Relaxed structures: amorphous Ge77Ba23 oxide

A learned potential made each cell by melting and quenching, and DFT then relaxed it at 0 K.

A cell of the glass, with its volume free (Ba8Ge28O64), relaxed in r2SCAN+rVV10:
100
Lattice="11.414 0 0 0 11.414 0 0 0 11.414" pbc="T T T"
O 1.656 8.486 0.31
O 4.195 5.207 0.463
O 0.065 2.217 0.632
O 0.566 5.695 0.591
O 9.677 7.161 0.665
O 3.663 10.113 0.71
O 9.786 4.117 0.83
O 6.689 7.302 0.884
Ge 4.496 0.243 0.955
O 6.162 0.059 1.189
Ba 6.731 4.248 1.152
Ba 2.365 3.459 1.26
Ge 10.229 5.668 1.518
O 11.396 0.046 1.663
O 9.011 1.577 2.033
Ge 10.812 1.647 2.342
O 3.725 0.884 2.455
O 8.704 5.437 2.549
Ba 4.571 7.533 2.508
O 11.069 6.401 2.908
Ba 10.743 9.194 2.929
O 0.039 3.214 3.008
O 6.48 1.913 3.074
O 2.448 5.083 3.207
Ge 7.905 0.929 3.262
O 8.122 10.605 3.363
O 4.441 3.328 3.509
O 6.205 5.867 3.514
Ge 4.812 1.601 3.611
O 1.74 7.855 3.631
Ge 1.203 6.224 3.707
Ge 7.833 6.24 3.829
O 8.285 7.984 3.84
O 10.804 0.792 3.957
O 3.585 9.368 4.288
Ge 7.65 9.416 4.641
Ge 0.497 3.551 4.699
Ge 3.475 4.181 4.727
O 2.123 2.945 4.82
O 5.959 9.419 4.853
O 8.276 1.463 4.957
O 4.892 0.642 5.06
O 0.602 5.272 5.127
O 3.894 5.907 5.061
O 0.461 9.831 5.057
Ge 1.994 9.095 5.174
O 8.526 5.556 5.348
Ge 9.991 1.399 5.366
Ge 4.475 10.321 5.562
O 10.632 2.983 5.761
O 8.777 9.573 5.967
O 4.212 3.489 6.282
O 1.884 7.601 6.269
O 2.844 10.289 6.386
Ge 3.327 6.651 6.542
O 10.24 0.452 6.79
Ge 8.079 5.693 7.012
Ba 6.379 1.9 7.092
O 6.925 6.993 7.157
O 4.415 7.84 7.208
O 5.279 10.601 7.179
Ge 9.129 10.574 7.364
O 1.422 3.099 7.595
Ba 1.307 0.397 7.716
Ge 3.098 3.455 7.732
O 2.981 5.363 7.651
Ba 0.376 5.579 7.784
O 7.707 4.143 7.851
O 7.835 11.362 8.115
O 3.711 1.698 8.205
O 9.317 5.989 8.217
Ge 5.683 7.345 8.324
O 10.322 9.714 8.358
Ge 4.739 10.076 8.749
O 3.079 9.549 9.239
O 5.273 5.972 9.303
O 5.822 8.787 9.3
Ge 8.736 4.525 9.354
O 3.519 3.746 9.566
O 10.542 4.112 9.58
O 11.363 7.583 9.74
Ge 4.517 1.798 9.787
O 6.083 2.455 9.789
Ge 10.125 8.841 9.879
O 5.046 11.392 9.858
O 2.393 6.391 9.964
O 8.442 8.403 10.05
O 10.343 1.152 10.198
Ge 3.871 5.393 10.194
O 8.473 2.98 10.365
O 7.884 5.592 10.502
O 1.424 11.186 10.532
Ba 7.698 0.378 10.617
Ge 10.209 2.946 10.909
Ge 2.486 9.804 10.879
Ge 1.085 6.983 10.976
O 10.381 9.985 11.2
Ge 11.285 0.143 11.303
Ge 8.05 7.181 11.305
O 3.76 1.581 11.39

A cell of the glass, with its volume free (Ba9Ge28O65), relaxed in r2SCAN+rVV10:
102
Lattice="11.6274 0 0 0 11.6274 0 0 0 11.6274" pbc="T T T"
Ba 9.709 8.586 0.028
O 2.795 0.028 0.067
Ba 0.411 5.26 0.111
Ge 9.788 2.473 0.299
O 7.065 5.738 0.321
O 4.765 4.507 0.477
Ge 1.407 10.937 0.745
O 8.373 10.897 0.965
Ge 3.671 5.679 1.147
Ba 4.479 1.914 1.152
O 8.288 2.565 1.186
O 0.067 0.315 1.284
O 11.211 2.809 1.275
O 10.957 7.001 1.685
Ge 6.561 6.399 1.845
O 4.824 6.841 1.935
O 5.557 10.056 1.941
O 7.561 7.848 2.033
O 2.48 4.923 2.098
Ge 7.092 10.744 2.163
O 1.993 10.148 2.276
Ge 0.148 1.595 2.57
O 6.819 0.756 2.83
O 2.02 1.406 2.847
Ge 8.211 1.796 2.753
O 10.836 9.484 2.898
O 9.733 0.895 2.959
O 5.26 3.349 3.158
Ge 10.902 7.702 3.234
O 7.029 5.591 3.338
O 8.268 10.039 3.375
Ge 1.897 11.357 3.581
Ge 10.122 10.869 3.696
O 0.056 2.968 3.78
Ge 7.927 8.258 3.769
O 0.159 0.139 3.949
O 8.179 3.082 3.894
Ge 6.631 3.997 3.946
Ba 4.247 8.775 3.901
O 0.649 7.162 4.207
O 9.425 7.468 4.191
Ba 3.002 3.518 4.55
O 6.617 8.2 4.82
O 2.949 10.9 4.808
Ge 11.07 3.343 5.346
O 9.581 11.003 5.344
O 10.067 4.795 5.433
O 6.397 3.905 5.688
O 4.593 1.581 5.856
Ge 0.779 7.389 5.951
O 7.427 1.182 6.094
O 2.301 5.835 6.054
O 11.109 8.633 6.144
O 10.296 2.033 6.207
Ge 9.108 0.764 6.276
Ge 6.056 2.279 6.342
O 0.831 3.529 6.411
O 4.525 8.356 6.545
O 2.09 8.314 6.568
Ge 3.44 7.049 6.887
Ge 10.121 5.522 7.035
O 4.877 5.785 6.959
O 0.165 6.137 7.179
Ba 3.728 11.039 7.292
O 9.265 6.979 7.421
O 3.147 3.705 7.521
Ge 1.64 4.758 7.606
Ge 10.143 8.575 7.58
O 8.629 9.392 7.581
Ba 6.644 7.673 7.68
O 9.384 0.184 7.889
O 5.861 2.965 8.042
Ge 4.684 4.383 8.01
O 6.249 10.453 8.096
O 9.657 4.335 8.208
Ge 7.896 10.856 8.42
O 2.728 6.438 8.488
O 1.197 11.186 8.675
Ba 11.485 1.874 8.775
O 11.136 8.772 9.043
O 0.927 4.29 9.115
O 7.561 1.016 9.266
O 4.457 0.945 9.473
O 7.369 5.137 9.513
Ge 0.969 9.725 9.523
O 4.717 5.005 9.638
Ge 5.973 1.662 9.728
O 2.527 8.864 9.684
Ge 9.095 5.035 9.786
Ge 3.379 7.27 9.924
O 5.01 7.772 9.922
O 8.305 10.305 10.083
O 9.931 6.4 10.362
O 9.894 3.721 10.731
O 6.309 2.99 10.837
Ge 6.072 4.741 10.785
Ba 4.779 10.183 10.879
Ge 8.077 0.17 11.03
O 9.677 1.011 10.969
O 0.527 9.83 11.275
O 6.388 0.546 11.416
O 2.793 6.584 11.459

A cell of the glass, with its volume free (Ba8Ge28O64), relaxed in r2SCAN+rVV10:
100
Lattice="11.4822 0 0 0 11.4822 0 0 0 11.4822" pbc="T T T"
O 3.865 0.56 0.096
O 10.528 4.427 0.248
Ba 8.808 1.702 0.447
O 0.53 2.101 0.354
Ge 6.573 9.504 0.368
O 4.031 3.34 0.538
Ge 4.966 1.812 0.775
O 1.729 4.767 0.905
O 8.094 8.919 0.974
O 3.194 8.923 1.133
Ge 0.524 0.545 1.179
O 0.373 7.701 1.376
O 6.746 6.125 1.453
Ge 8.14 7.217 1.694
Ge 3.065 4.07 1.822
O 5.685 10.059 1.802
O 10.604 0.458 2.137
O 1.899 0.226 2.24
O 9.566 6.306 2.367
O 4.71 1.275 2.467
O 8.734 3.75 2.494
Ge 4.361 9.021 2.462
O 7.489 1.281 2.63
O 3.872 5.416 2.578
O 5.908 3.824 2.749
Ge 11.276 6.866 2.707
Ge 5.661 5.669 2.801
O 2.398 2.882 2.938
O 5.039 7.534 2.984
Ge 3.084 1.251 3.082
Ge 7.314 2.885 3.183
O 0.02 5.192 3.344
O 7.884 7.952 3.349
Ge 9.785 4.698 3.565
O 3.61 9.683 3.889
Ba 7.314 10.629 4.065
O 11.364 7.736 4.265
O 6.291 5.827 4.464
Ba 0.09 0.696 4.615
O 2.947 0.781 4.749
O 10.275 3.236 4.654
O 9.862 10.292 4.66
O 8.856 5.507 4.842
Ge 7.669 6.993 4.848
O 7.466 2.708 4.991
Ge 10.263 8.748 5.232
Ba 3.875 6.882 5.294
Ge 3.782 10.639 5.44
O 6.46 8.181 5.626
O 5.335 11.425 5.564
O 3.674 4.353 5.725
Ge 9.02 2.861 5.812
O 8.972 7.76 5.918
O 2.004 10.458 6.13
O 9.515 1.267 6.487
Ba 5.383 2.283 6.612
O 4.202 9.275 6.632
O 11.206 8.801 6.742
Ba 10.714 5.89 7.005
O 0.987 3.672 7.119
O 8.996 3.935 7.142
Ge 2.708 4.157 7.087
Ge 5.704 8.493 7.215
Ge 1.342 9.27 7.22
O 2.145 7.708 7.417
O 5.287 7.008 7.94
O 3.114 2.656 8.015
O 7.576 0.653 8.166
O 0.105 1.296 8.247
Ge 9.341 0.996 8.253
O 6.692 9.505 8.27
O 6.578 3.797 8.37
O 2.983 5.361 8.368
Ge 1.398 2.495 8.547
O 4.969 0.427 8.834
Ge 8.232 3.842 8.841
O 0.966 9.852 8.843
Ge 2.074 6.754 8.944
Ge 6.524 11.054 9.021
O 9.322 5.338 9.134
O 10.029 11.168 9.246
O 9.259 2.409 9.296
O 0.423 6.708 9.354
Ge 0.387 11.406 9.443
O 2.073 0.836 9.473
O 1.077 3.715 9.766
O 3.49 9.859 9.839
Ge 3.627 0.124 9.941
Ba 5.417 5.372 10.02
O 3.126 7.137 10.328
O 6.989 10.777 10.716
O 7.871 4.125 10.753
Ba 10.745 8.538 10.803
Ge 9.209 5.237 10.905
Ge 3.774 8.602 11.005
O 5.53 8.288 11.084
O 0.427 10.99 11.199
O 6.382 1.926 11.388
Ge 0.643 3.786 11.446
O 8.839 6.832 11.46

A cell of the glass, with its volume free (Ba8Ge28O64), relaxed in r2SCAN+rVV10:
100
Lattice="11.4283 0 0 0 11.4283 0 0 0 11.4283" pbc="T T T"
O 2.038 2.419 0.142
O 8.533 8.148 0.097
O 0.841 11.27 0.116
Ge 7.829 6.443 0.213
Ge 2.654 5.777 0.272
O 8.763 5.005 0.799
Ba 9.578 1.11 1.04
O 3.581 4.588 1.056
O 2.496 9.437 1.113
O 0.085 4.011 1.389
O 7.997 10.506 1.581
O 1.797 6.441 1.685
O 10.349 6.699 1.742
Ge 0.422 7.591 1.687
Ge 1.053 10.508 1.711
Ba 5.056 10.523 1.694
O 11.183 9.322 1.808
O 5.833 1.502 1.992
Ge 10.071 4.909 2.015
O 7.23 6.932 2.019
O 6.495 4.142 2.379
O 0.375 0.599 2.488
O 9.343 3.315 2.678
Ge 6.553 5.736 3.074
Ge 6.02 2.667 3.213
Ba 8.992 8.674 3.185
Ba 2.224 4.372 3.398
O 1.851 10.413 3.421
O 4.863 6.075 3.517
O 0.784 7.737 3.543
O 10.845 5.154 3.723
O 9.505 0.97 4.018
O 2.849 1.306 4.009
Ge 1.138 0.864 4.082
Ge 10.078 2.653 4.129
O 3.699 8.573 4.062
O 0.403 2.529 4.194
Ge 1.951 8.826 4.18
O 4.679 3.177 4.251
O 7.167 2.168 4.486
O 7.6 5.673 4.508
O 7.381 10.407 4.522
Ge 7.935 0.612 4.763
Ge 4.262 7.081 4.792
Ge 3.901 1.938 5.316
Ge 10.544 5.089 5.442
O 2.772 6.384 5.405
O 9.653 3.54 5.623
O 9.884 9.822 5.585
O 0.65 0.315 5.696
O 7.879 8.203 5.708
O 1.404 9.099 5.842
Ge 7.917 6.509 6.047
O 5.457 7.178 6.023
O 2.763 2.972 6.16
O 0.693 5.014 6.157
O 9.711 6.382 6.229
Ge 11.406 10.224 6.249
O 4.994 1.084 6.28
Ge 7.951 9.89 6.366
O 8.075 0.362 6.497
Ge 1.95 5.931 6.925
O 6.253 9.731 7.135
Ba 7.057 2.918 7.229
O 3.673 8.959 7.237
O 7.294 5.643 7.374
Ge 5.328 8.28 7.412
Ge 2.665 3.211 7.919
O 1.365 7.265 7.915
Ge 2.009 8.927 7.869
O 0.441 9.858 7.926
O 2.951 4.978 7.955
O 8.746 9.834 8.026
O 0.875 3.105 8.119
O 10.178 0.908 8.271
O 5.667 7.367 8.825
Ba 4.933 11.385 8.806
Ge 0.111 1.76 8.927
O 3.733 2.383 8.949
Ge 8.734 11.416 8.872
O 7.401 1.045 9.118
O 6.047 4.237 9.075
O 1.508 0.731 9.203
Ge 6.627 5.862 9.238
Ba 10.188 7.899 9.315
O 2.491 9.45 9.529
O 8.317 6.236 9.792
O 10.942 2.59 10.423
O 9.149 10.679 10.475
O 1.441 5.023 10.569
Ge 2.172 0.797 10.847
O 6.238 10.006 10.83
O 3.347 7.179 10.892
Ge 2.257 8.555 11.007
O 6.214 5.983 11.088
O 3.783 0.337 11.169
Ba 5.158 3.158 11.18
O 0.628 7.904 11.24
Ge 0.752 3.57 11.265
Ge 7.835 9.796 11.414

A cell of the glass, with its volume free (Ba9Ge28O65), relaxed in r2SCAN+rVV10:
102
Lattice="11.6534 0 0 0 11.6534 0 0 0 11.6534" pbc="T T T"
O 10.693 3.428 0.046
O 6.819 10.715 0.045
Ba 8.326 4.82 0.272
O 1.393 8.193 0.43
Ge 0.175 4.615 0.508
O 5.929 6.518 0.528
O 5.608 1.287 0.554
Ge 5.434 3.023 0.899
O 3.722 3.366 0.859
O 1.748 1.426 1.089
O 11.186 11.229 1.181
O 10.801 5.894 1.256
O 4.016 8.479 1.485
Ba 9.137 9.732 1.476
O 1.265 4.156 1.847
Ge 2.307 8.686 1.82
Ge 0.999 0.053 1.937
Ge 2.449 2.83 1.906
O 2.236 10.445 1.904
Ge 5.007 7.074 1.959
O 6.519 3.548 2.096
O 6.326 8.099 2.622
Ba 5.437 10.77 2.565
O 8.565 6.49 2.737
Ge 10.328 6.363 2.872
O 4.357 5.908 2.998
O 1.753 7.785 3.179
O 10.851 7.985 3.215
O 0.645 0.907 3.47
O 3.336 0.332 3.605
O 3.065 2.894 3.56
O 9.967 2.4 3.778
Ge 7.448 7.455 3.817
O 9.738 11.14 3.8
O 8.239 9.028 4.007
O 10.841 5.151 4.053
Ge 10.725 0.88 4.212
Ba 2.049 5.403 4.332
O 6.73 0.017 4.528
Ba 5.829 4.214 4.497
Ge 0.483 8.395 4.496
O 3.989 9.4 4.525
O 1.08 10.094 4.484
Ge 2.781 10.591 4.648
Ge 9.88 3.825 4.817
Ge 3.24 1.586 4.912
O 6.753 6.65 5.122
Ge 9.315 9.94 5.053
O 8.341 4.343 5.249
O 4.89 1.899 5.528
O 10.661 8.986 5.581
O 1.175 7.468 5.769
O 2.655 0.11 5.985
Ge 6.167 0.679 5.989
O 10.84 0.666 5.954
O 2.244 2.627 5.988
O 3.818 5.399 6.112
O 10.852 3.509 6.298
O 8.607 10.531 6.538
Ba 4.644 8.025 6.646
O 7.386 1.575 6.934
Ge 10.799 1.965 7.137
O 5.421 11.163 7.085
Ba 8.341 5.832 7.417
O 7.156 8.088 7.404
Ba 0.793 9.771 7.514
Ge 2.199 2.113 7.687
Ge 3.434 4.801 7.673
Ge 8.173 9.387 7.797
O 4.841 3.792 8.005
O 0.562 1.544 8.111
O 3.276 9.801 8.112
O 2.164 3.753 8.332
O 9.618 1.82 8.394
Ge 4.193 11.222 8.363
O 9.672 8.686 8.533
O 3.279 1.086 8.579
Ge 7.791 1.893 8.634
O 3.012 6.268 8.562
O 7.656 3.695 8.853
O 7.492 10.367 9.064
O 5.953 1.886 9.33
Ge 5.931 3.837 9.362
O 5.943 5.746 9.362
O 1.06 7.78 9.54
O 9.3 6.153 9.889
O 5.149 11.093 9.92
O 5.301 8.41 10.033
Ge 2.098 6.445 10.074
Ge 9.354 7.837 10.084
O 0.57 10.502 10.072
O 8.046 1.088 10.281
Ge 6.6 9.547 10.364
Ba 10.996 1.117 10.646
Ge 5.186 6.738 10.594
Ge 6.306 0.644 10.704
O 1.058 5.223 10.77
Ge 0.521 8.96 10.777
O 7.896 8.391 10.943
O 5.952 3.9 11.116
O 3.51 6.51 11.121
O 10.511 8.524 11.24

A cell of the glass, with its volume free (Ba8Ge28O64), relaxed in r2SCAN+rVV10:
100
Lattice="11.6186 0 0 0 11.6186 0 0 0 11.6186" pbc="T T T"
Ge 3.737 10.215 0.214
O 2.584 4.657 0.282
O 0.035 6.365 0.276
O 0 3.71 0.42
Ge 9.87 6.18 0.352
Ge 9.362 9.358 0.399
O 2.082 9.86 0.532
Ba 8.679 2.463 0.743
O 2.113 1.999 0.991
O 4.801 8.903 1.042
Ge 3.364 3.253 1.055
Ge 0.995 5.085 1.108
O 4.086 11.413 1.632
O 7.046 7.803 1.914
O 9.457 6.243 2.083
O 9.538 9.129 2.132
Ba 0.848 11.296 2.259
O 10.075 1.027 2.391
O 6.333 1.797 2.368
Ge 5.458 0.223 2.589
Ge 8.643 7.692 2.63
Ge 5.677 8.773 2.571
O 3.929 3.486 2.671
O 1.372 5.31 2.723
O 6.31 10.387 3.057
Ge 5.218 2.611 3.582
O 4.64 0.988 4.023
O 5.108 8.014 3.993
Ge 9.791 1.316 4.064
O 8.934 2.881 4.218
Ba 3.286 5.808 4.442
O 8.553 7.629 4.356
O 5.601 3.952 4.534
O 8.811 0.001 4.721
O 10.221 5.322 4.694
O 11.29 8.115 4.711
O 1.8 11.298 4.712
O 11.356 1.655 4.859
Ge 10.038 6.984 5.13
O 2.535 8.249 5.153
Ge 9.152 4.126 5.428
Ba 4.07 10.294 5.455
O 7.603 4.889 5.696
Ge 0.704 0.47 5.758
Ge 1.027 8.049 5.878
O 0.884 6.305 6.321
Ba 6.597 7.379 6.326
O 11.063 11.04 6.343
Ge 6.103 4.057 6.391
O 6.555 11.451 6.391
Ge 8.305 11.572 6.42
O 5.622 2.317 6.516
O 4.887 5.322 6.614
O 9.416 7.256 6.739
O 8.858 1.591 6.843
O 9.876 3.96 7.038
O 1.579 1.278 7.097
O 0.55 8.847 7.375
O 8.938 10.241 7.411
O 1.32 3.99 7.569
O 4.837 8.635 7.592
Ge 5.784 0.997 7.706
Ge 10.715 9.942 7.703
O 4.441 11.368 7.92
Ge 0.969 5.68 7.97
Ge 9.392 2.641 8.115
O 6.803 4.139 8.081
Ge 0.945 2.425 8.229
Ge 9.75 7.046 8.448
O 7.241 0.739 8.712
O 10.939 2.06 8.795
O 11.049 5.94 8.849
Ge 4.815 9.86 8.793
O 2.199 6.309 8.972
O 8.198 6.417 8.966
O 10.176 8.657 8.989
O 11.568 10.9 9.011
O 4.974 2.024 9.07
Ba 4.155 4.539 9.117
Ge 7.658 4.743 9.549
O 6.452 9.96 9.511
O 8.661 3.224 9.592
O 1.792 2.506 9.809
Ba 1.231 8.417 10.175
O 3.941 9.186 10.212
Ge 7.441 11.321 10.167
O 9.112 0.446 10.331
Ge 10.74 11.493 10.399
O 6.28 5.154 10.517
O 3.868 0.027 10.703
Ge 4.972 1.361 10.674
Ba 6.426 7.676 10.88
O 6.524 0.765 11.32
Ge 0.939 2.397 11.342
O 8.916 4.956 11.271
O 9.247 7.722 11.339
O 11.527 1.011 11.459
O 7.884 10.088 11.526
O 4.661 2.833 11.604
O 10.854 10.123 11.554
